Relaxed crystal structures

HfNi6Si4 (P-6m2), relaxed in r2SCAN:
{"group": "P-6m2", "cell": {"a": 6.523, "c": 3.567}, "sites": [["Hf", "1a", 0, 0, 0], ["Ni", "3j", 0.5346, 0.4654, 0], ["Ni", "3k", 0.2012, 0.7988, 0.5], ["Si", "1c", "1/3", "2/3", 0], ["Si", "3k", 0.8074, 0.1926, 0.5]]}

HfNi3 (P63/mmc), relaxed in r2SCAN:
{"group": "P6_3/mmc", "cell": {"a": 5.234, "c": 4.244}, "sites": [["Hf", "2c", "1/3", "2/3", 0.25], ["Ni", "6h", 0.8438, 0.6876, 0.25]]}

HfNi3 (I4/mmm), relaxed in r2SCAN:
{"group": "I4/mmm", "cell": {"a": 3.693, "c": 14.812}, "sites": [["Hf", "4e", 0, 0, 0.1267], ["Ni", "4e", 0, 0, 0.3788], ["Ni", "4c", 0, 0.5, 0], ["Ni", "4d", 0, 0.5, 0.25]]}

HfNi3 (I4/mmm), relaxed in r2SCAN:
{"group": "I4/mmm", "cell": {"a": 3.688, "c": 22.258}, "sites": [["Hf", "2a", 0, 0, 0], ["Hf", "4e", 0, 0, 0.1678], ["Ni", "2b", 0, 0, 0.5], ["Ni", "4e", 0, 0, 0.3361], ["Ni", "8g", 0, 0.5, 0.0827], ["Ni", "4d", 0, 0.5, 0.25]]}

Hf3Ni2Si (Cmcm), relaxed in r2SCAN:
{"group": "Cmcm", "cell": {"a": 3.473, "b": 9.85, "c": 11.617}, "sites": [["Hf", "4c", 0, 0.351, 0.25], ["Hf", "8f", 0, 0.358, 0.5765], ["Si", "4c", 0, 0.071, 0.25], ["Ni", "8f", 0, 0.0784, 0.587]]}

HfNi (Pnma), relaxed in r2SCAN:
{"group": "Pnma", "cell": {"a": 6.173, "b": 4.141, "c": 5.018}, "sites": [["Hf", "4c", 0.1826, 0.25, 0.1455], ["Ni", "4c", 0.0388, 0.25, 0.6456]]}

HfNi (Pnma), relaxed in r2SCAN:
{"group": "Pnma", "cell": {"a": 12.165, "b": 4.085, "c": 5.148}, "sites": [["Hf", "4c", 0.2135, 0.25, 0.5378], ["Hf", "4c", 0.9644, 0.25, 0.7516], ["Ni", "4c", 0.1473, 0.25, 0.041], ["Ni", "4c", 0.8951, 0.25, 0.2535]]}

HfNi (Pmma), relaxed in r2SCAN:
{"group": "Pmma", "cell": {"a": 4.235, "b": 3.1, "c": 4.845}, "sites": [["Hf", "2e", 0.25, 0, 0.2643], ["Ni", "2f", 0.25, 0.5, 0.8239]]}
